Relaxed crystal structures

YBO3 (R-3c), relaxed in r2SCAN:
{"group": "R-3c", "cell": {"a": 4.975, "c": 16.629}, "sites": [["Y", "6b", 0, 0, 0], ["B", "6a", 0, 0, 0.25], ["O", "18e", 0.277, 0, 0.25]]}

YBO3 (R-3c), relaxed in PBEsol:
{"group": "R-3c", "cell": {"a": 4.962, "c": 16.521}, "sites": [["Y", "6b", 0, 0, 0], ["B", "6a", 0, 0, 0.25], ["O", "18e", 0.2786, 0, 0.25]]}

YB3O6 (Ibam), relaxed in r2SCAN:
{"group": "Ibam", "cell": {"a": 6.062, "b": 8.327, "c": 7.759}, "sites": [["Y", "4a", 0, 0, 0.25], ["B", "4b", 0.5, 0, 0.25], ["B", "8j", 0.1199, 0.3142, 0], ["O", "8j", 0.0664, 0.1587, 0], ["O", "16k", 0.1529, 0.3997, 0.1519]]}

LaB3O6 (C2/c), relaxed in r2SCAN:
{"group": "C2/c", "cell": {"a": 9.943, "b": 8.177, "c": 6.515, "beta": 127.09}, "sites": [["La", "4e", 0, 0.3006, 0.25], ["B", "4e", 0, 0.7216, 0.25], ["B", "8f", 0.2736, 0.5696, 0.42], ["O", "8f", 0.1062, 0.6142, 0.2163], ["O", "8f", 0.1029, 0.8123, 0.4893], ["O", "8f", 0.2988, 0.4162, 0.5043]]}

YB3O6 (Pbcn), relaxed in r2SCAN:
{"group": "Pbcn", "cell": {"a": 8.264, "b": 6.076, "c": 7.745}, "sites": [["Y", "4c", 0, 0.0086, 0.25], ["B", "4c", 0, 0.5114, 0.25], ["B", "8d", 0.1845, 0.6177, 0.0059], ["O", "8d", 0.3399, 0.561, -0.0066], ["O", "8d", 0.116, 0.6604, 0.1677], ["O", "8d", 0.0819, 0.6423, -0.1344]]}

KYTh2O6 (P-3m1), relaxed in r2SCAN:
{"group": "P-3m1", "cell": {"a": 3.855, "c": 12.267}, "sites": [["Y", "1a", 0, 0, 0], ["K", "1b", 0, 0, 0.5], ["Th", "2d", "1/3", "2/3", 0.2507], ["O", "2d", "1/3", "2/3", 0.0701], ["O", "2c", 0, 0, 0.1995], ["O", "2d", "1/3", "2/3", 0.6517]]}

BaCaTh2O6 (P-3m1), relaxed in r2SCAN:
{"group": "P-3m1", "cell": {"a": 3.954, "c": 12.275}, "sites": [["Ca", "1a", 0, 0, 0], ["Ba", "1b", 0, 0, 0.5], ["Th", "2d", "1/3", "2/3", 0.2498], ["O", "2d", "1/3", "2/3", 0.0809], ["O", "2c", 0, 0, 0.2261], ["O", "2d", "1/3", "2/3", 0.6257]]}

YAl(BO3)2 (Ibam), relaxed in r2SCAN:
{"group": "Ibam", "cell": {"a": 6.402, "b": 8.594, "c": 7.861}, "sites": [["Y", "4a", 0, 0, 0.25], ["Al", "4b", 0.5, 0, 0.25], ["B", "8j", 0.1537, 0.2972, 0], ["O", "8j", 0.0914, 0.1482, 0], ["O", "16k", 0.1815, 0.3817, 0.1491]]}

YB3O6 (P63/mmc), relaxed in r2SCAN:
{"group": "P6_3/mmc", "cell": {"a": 7.538, "c": 6.388}, "sites": [["Y", "2a", 0, 0, 0], ["B", "6h", 0.2271, 0.4542, 0.25], ["O", "6h", 0.1235, 0.247, 0.25], ["O", "6h", 0.4387, 0.8774, 0.25]]}

YB3O6 (P21), relaxed in r2SCAN:
{"group": "P2_1", "cell": {"a": 4.404, "b": 4.193, "c": 9.464, "beta": 105.99}, "sites": [["Y", "2a", 0.3593, 0, 0.3253], ["B", "2a", 0.1748, 0.4512, -0.0019], ["B", "2a", 0.7593, 0.4752, 0.1499], ["B", "2a", 0.8734, 0.5102, 0.4253], ["O", "2a", 0.1164, -0.1909, -0.0315], ["O", "2a", 0.8135, -0.1852, 0.138], ["O", "2a", 0.4295, 0.3911, 0.1265], ["O", "2a", 0.9408, 0.3733, 0.294], ["O", "2a", 0.9455, -0.1454, 0.4372], ["O", "2a", 0.543, 0.4858, 0.4182]]}

YB3O6 (C2), relaxed in r2SCAN:
{"group": "C2", "cell": {"a": 6.213, "b": 5.92, "c": 6.595, "beta": 102.55}, "sites": [["Y", "2b", 0, 0.68, 0.5], ["B", "2a", 0, -0.1146, 0], ["B", "4c", 0.7253, 0.059, 0.1937], ["O", "4c", 0.8226, 0.0259, 0.0345], ["O", "4c", 0.0806, 0.7416, 0.1846], ["O", "4c", 0.7452, 0.94, 0.3765]]}

YB3O6 (P1), relaxed in r2SCAN:
{"group": "P1", "cell": {"a": 4.241, "b": 4.354, "c": 6.45, "alpha": 94.28, "beta": 105.04, "gamma": 88.56}, "sites": [["Y", "1a", 0.32, 0.68, 0.5], ["B", "1a", 0.0039, 0.7913, -0.0597], ["B", "1a", 0.5868, 0.7161, 0.1462], ["B", "1a", 0.1185, 0.272, 0.7551], ["O", "1a", 0.6785, 0.7408, -0.0374], ["O", "1a", 0.0303, 0.1081, 0.8975], ["O", "1a", 0.2539, 0.7216, 0.1369], ["O", "1a", 0.0449, 0.5876, 0.7557], ["O", "1a", 0.7731, 0.6834, 0.3492], ["O", "1a", 0.2735, 0.1772, 0.5982]]}
